Relaxed structures from a DFT study of H2O2 adsorbed on TiN(111), with a full layer of O in the places of the next N

They can include metastable forms and reference structures, such as a clean host or a free molecule. Learned potentials proposed many of the starting structures, and made any amorphous part.

A slab (H2N36O26Ti48), relaxed in rev-vdW-DF2 with the first 48 atoms held:
112
Lattice="10.362 0 0 -5.181 8.9737 0 0 0 26.0364" pbc="T T F"
O 1.727 0 5.007
O 6.908 0 5.007
O -0.863 1.496 5.007
O 4.317 1.496 5.007
O 1.727 2.991 5.007
O 6.908 2.991 5.007
O -0.863 4.487 5.007
O 4.317 4.487 5.007
O -3.454 5.982 5.007
O 1.727 5.982 5.007
O -0.863 7.479 5.007
O 4.317 7.479 5.007
Ti 3.454 0 5.958
Ti 8.635 0 5.958
Ti 0.863 1.496 5.958
Ti 6.045 1.496 5.958
Ti -1.727 2.991 5.958
Ti 3.454 2.991 5.958
Ti 0.863 4.487 5.958
Ti 6.045 4.487 5.958
Ti -1.727 5.982 5.958
Ti 3.454 5.982 5.958
Ti -4.317 7.479 5.958
Ti 0.863 7.479 5.958
N 0 0 7.18
N 5.181 0 7.18
N 2.591 1.496 7.18
N 7.772 1.496 7.18
N 0 2.991 7.18
N 5.181 2.991 7.18
N -2.591 4.487 7.18
N 2.591 4.487 7.18
N 0 5.982 7.18
N 5.181 5.982 7.18
N -2.591 7.479 7.18
N 2.591 7.479 7.18
Ti 1.727 0 8.401
Ti 6.908 0 8.401
Ti -0.863 1.496 8.401
Ti 4.317 1.496 8.401
Ti 1.727 2.991 8.401
Ti 6.908 2.991 8.401
Ti -0.863 4.487 8.401
Ti 4.317 4.487 8.401
Ti -3.454 5.982 8.401
Ti 1.727 5.982 8.401
Ti -0.863 7.479 8.401
Ti 4.317 7.479 8.401
N 3.439 0.004 9.615
N 8.635 0.003 9.621
N 0.848 1.492 9.626
N 6.053 1.497 9.626
N 3.447 2.992 9.626
N 8.632 2.985 9.627
N 0.87 4.506 9.613
N 6.054 4.473 9.613
N -1.719 5.992 9.625
N 3.451 5.993 9.622
N -4.322 7.488 9.621
N 0.876 7.49 9.626
Ti 5.143 0.013 10.787
Ti 2.558 1.495 10.833
Ti 0.015 3.035 10.784
Ti 5.176 2.99 10.821
Ti -2.578 4.493 10.818
Ti 2.592 4.517 10.84
Ti 0.026 6.013 10.836
Ti 5.202 5.954 10.774
Ti -2.612 7.493 10.841
Ti 10.321 0.003 10.892
Ti 7.795 1.466 10.888
Ti 2.617 7.52 10.895
N 6.848 0.007 12.035
N -0.834 1.553 12.035
N 4.351 7.428 12.021
N 1.728 0.007 12.073
N 4.31 1.5 12.065
N 1.725 2.995 12.068
N 6.912 2.988 12.06
N -0.859 4.495 12.062
N 4.325 4.482 12.06
N -3.449 5.977 12.059
N 1.726 5.99 12.074
N -0.862 7.483 12.07
Ti 3.474 6.034 13.228
Ti 6 7.5 13.231
Ti 3.465 -0.001 13.327
Ti 0.788 1.447 13.273
Ti 6.151 1.439 13.332
Ti 8.649 2.884 13.326
Ti 0.88 4.482 13.331
Ti 6.049 4.507 13.304
Ti 0.959 7.528 13.276
Ti 3.468 2.976 13.396
Ti -1.705 5.984 13.4
O 5.185 0.013 14.248
O 2.6 1.503 14.236
O -0.007 3.001 14.248
O 5.17 2.999 14.229
O -2.586 4.506 14.226
O 2.597 4.466 14.233
O -0.006 5.978 14.238
O -2.576 7.464 14.233
O 7.708 1.62 14.31
O 5.19 5.973 14.261
O 2.601 7.448 14.381
O -5.153 8.955 14.381
Ti 3.773 8.432 15.534
H 4.929 6.432 16.227
H 7.823 1.426 16.414
O 4.479 7.209 16.623
O 8.283 0.622 16.721

A slab (H2N36O26Ti48), relaxed in vdW-DF2 with the first 48 atoms held:
112
Lattice="10.6041 0 0 -5.3021 9.1834 0 0 0 26.6448" pbc="T T F"
O 1.768 0 5.124
O 7.069 0 5.124
O -0.883 1.531 5.124
O 4.418 1.531 5.124
O 1.768 3.061 5.124
O 7.069 3.061 5.124
O -0.883 4.592 5.124
O 4.418 4.592 5.124
O -3.535 6.122 5.124
O 1.768 6.122 5.124
O -0.883 7.653 5.124
O 4.418 7.653 5.124
Ti 3.534 0 6.098
Ti 8.837 0 6.098
Ti 0.883 1.531 6.098
Ti 6.186 1.531 6.098
Ti -1.768 3.061 6.098
Ti 3.534 3.061 6.098
Ti 0.883 4.592 6.098
Ti 6.186 4.592 6.098
Ti -1.768 6.122 6.098
Ti 3.534 6.122 6.098
Ti -4.418 7.653 6.098
Ti 0.883 7.653 6.098
N 0 0 7.348
N 5.302 0 7.348
N 2.651 1.531 7.348
N 7.953 1.531 7.348
N 0 3.061 7.348
N 5.302 3.061 7.348
N -2.651 4.592 7.348
N 2.651 4.592 7.348
N 0 6.122 7.348
N 5.302 6.122 7.348
N -2.651 7.653 7.348
N 2.651 7.653 7.348
Ti 1.768 0 8.597
Ti 7.069 0 8.597
Ti -0.883 1.531 8.597
Ti 4.418 1.531 8.597
Ti 1.768 3.061 8.597
Ti 7.069 3.061 8.597
Ti -0.883 4.592 8.597
Ti 4.418 4.592 8.597
Ti -3.535 6.122 8.597
Ti 1.768 6.122 8.597
Ti -0.883 7.653 8.597
Ti 4.418 7.653 8.597
N 3.518 0.007 9.842
N 8.835 0.006 9.845
N 0.888 4.613 9.841
N 6.196 4.575 9.837
N 3.53 6.134 9.843
N -4.423 7.664 9.843
N 0.866 1.528 9.853
N 6.192 1.532 9.852
N 3.525 3.06 9.851
N 8.834 3.056 9.853
N -1.758 6.133 9.851
N 0.895 7.668 9.853
Ti 5.255 0.019 11.032
Ti 0.013 3.115 11.029
Ti 5.322 6.092 11.002
Ti 2.603 1.535 11.095
Ti 5.289 3.059 11.075
Ti -2.635 4.604 11.071
Ti 2.655 4.631 11.087
Ti 0.027 6.167 11.098
Ti -2.685 7.67 11.088
Ti 10.547 0.005 11.162
Ti 7.978 1.496 11.161
Ti 2.682 7.708 11.165
N 6.999 0.007 12.315
N 4.402 1.535 12.341
N -0.849 1.598 12.315
N 1.765 3.07 12.344
N 7.072 3.057 12.332
N -0.877 4.605 12.338
N 4.432 4.589 12.325
N 7.067 6.111 12.324
N 4.462 7.584 12.285
N -0.888 7.658 12.347
N 1.764 0.006 12.352
N 1.769 6.133 12.355
Ti 3.564 6.159 13.513
Ti 6.148 7.658 13.517
Ti 0.777 1.443 13.601
Ti 6.307 1.464 13.649
Ti 8.856 2.938 13.641
Ti 0.913 4.555 13.643
Ti 6.192 4.617 13.631
Ti 1.031 7.711 13.606
Ti -1.734 9.159 13.637
Ti 3.541 3.013 13.752
Ti -1.71 6.118 13.755
O 2.659 1.529 14.548
O 5.282 3.078 14.533
O -2.647 4.626 14.53
O 2.665 4.556 14.536
O -2.628 7.627 14.536
O 5.308 0.016 14.559
O 7.863 1.705 14.646
O -0.009 3.071 14.56
O 0.005 6.115 14.55
O 5.317 6.101 14.563
O 2.693 7.609 14.723
O 5.327 9.13 14.722
Ti 3.919 8.531 15.908
H 8.064 1.361 16.724
H 5.081 6.516 16.714
O 4.624 7.309 17.048
O 8.518 0.565 17.053

A slab (H2N36O26Ti48), relaxed in RPBE with the first 48 atoms held:
112
Lattice="10.4686 0 0 -5.2343 9.066 0 0 0 26.3042" pbc="T T F"
O 1.745 0 5.058
O 6.979 0 5.058
O -0.872 1.512 5.058
O 4.361 1.512 5.058
O 1.745 3.022 5.058
O 6.979 3.022 5.058
O -0.872 4.533 5.058
O 4.361 4.533 5.058
O -3.489 6.044 5.058
O 1.745 6.044 5.058
O -0.872 7.555 5.058
O 4.361 7.555 5.058
Ti 3.489 0 6.02
Ti 8.724 0 6.02
Ti 0.872 1.512 6.02
Ti 6.107 1.512 6.02
Ti -1.745 3.022 6.02
Ti 3.489 3.022 6.02
Ti 0.872 4.533 6.02
Ti 6.107 4.533 6.02
Ti -1.745 6.044 6.02
Ti 3.489 6.044 6.02
Ti -4.361 7.555 6.02
Ti 0.872 7.555 6.02
N 0 0 7.254
N 5.234 0 7.254
N 2.617 1.512 7.254
N 7.852 1.512 7.254
N 0 3.022 7.254
N 5.234 3.022 7.254
N -2.617 4.533 7.254
N 2.617 4.533 7.254
N 0 6.044 7.254
N 5.234 6.044 7.254
N -2.617 7.555 7.254
N 2.617 7.555 7.254
Ti 1.745 0 8.487
Ti 6.979 0 8.487
Ti -0.872 1.512 8.487
Ti 4.361 1.512 8.487
Ti 1.745 3.022 8.487
Ti 6.979 3.022 8.487
Ti -0.872 4.533 8.487
Ti 4.361 4.533 8.487
Ti -3.489 6.044 8.487
Ti 1.745 6.044 8.487
Ti -0.872 7.555 8.487
Ti 4.361 7.555 8.487
N 3.475 0.006 9.717
N 8.723 0.005 9.722
N 0.856 1.508 9.727
N 6.115 1.513 9.726
N 3.481 3.022 9.725
N 8.721 3.016 9.727
N 6.117 4.519 9.712
N 0.877 4.552 9.715
N -1.735 6.055 9.724
N 3.485 6.054 9.719
N -4.365 7.567 9.718
N 0.885 7.568 9.727
Ti 5.199 0.016 10.895
Ti 5.224 3.021 10.932
Ti 0.012 3.066 10.891
Ti -2.602 4.544 10.929
Ti 2.62 4.567 10.95
Ti 5.253 6.02 10.869
Ti 10.426 0.004 11.009
Ti 2.577 1.512 10.951
Ti 7.875 1.482 11.008
Ti 0.029 6.082 10.955
Ti -2.643 7.571 10.95
Ti 2.644 7.598 11.013
N 4.399 7.5 12.14
N 1.745 0.006 12.199
N 6.924 0.01 12.169
N 4.352 1.517 12.189
N -0.846 1.567 12.17
N 1.739 3.021 12.194
N 6.98 3.023 12.177
N -0.867 4.544 12.186
N 4.369 4.529 12.175
N -3.485 6.039 12.174
N 1.746 6.053 12.201
N -0.865 7.56 12.197
Ti 3.518 6.086 13.346
Ti 0.779 1.446 13.415
Ti 6.109 4.566 13.428
Ti 0.997 7.615 13.421
Ti 6.067 7.566 13.351
Ti -1.718 9.057 13.449
Ti 6.216 1.46 13.469
Ti 8.737 2.919 13.461
Ti 0.893 4.511 13.454
Ti 3.497 2.99 13.571
Ti -1.701 6.047 13.575
O 5.246 0.017 14.39
O 2.634 1.513 14.386
O -0.013 3.027 14.391
O 5.207 3.048 14.372
O 2.621 4.495 14.376
O -2.619 4.578 14.368
O -0.003 6.032 14.389
O 5.242 6.037 14.397
O -2.586 7.535 14.376
O 7.741 1.721 14.478
O 2.656 7.491 14.561
O -5.189 9.006 14.561
Ti 3.905 8.36 15.745
H 7.989 1.297 16.442
H 5.046 6.384 16.616
O 8.429 0.525 16.847
O 4.585 7.182 16.929
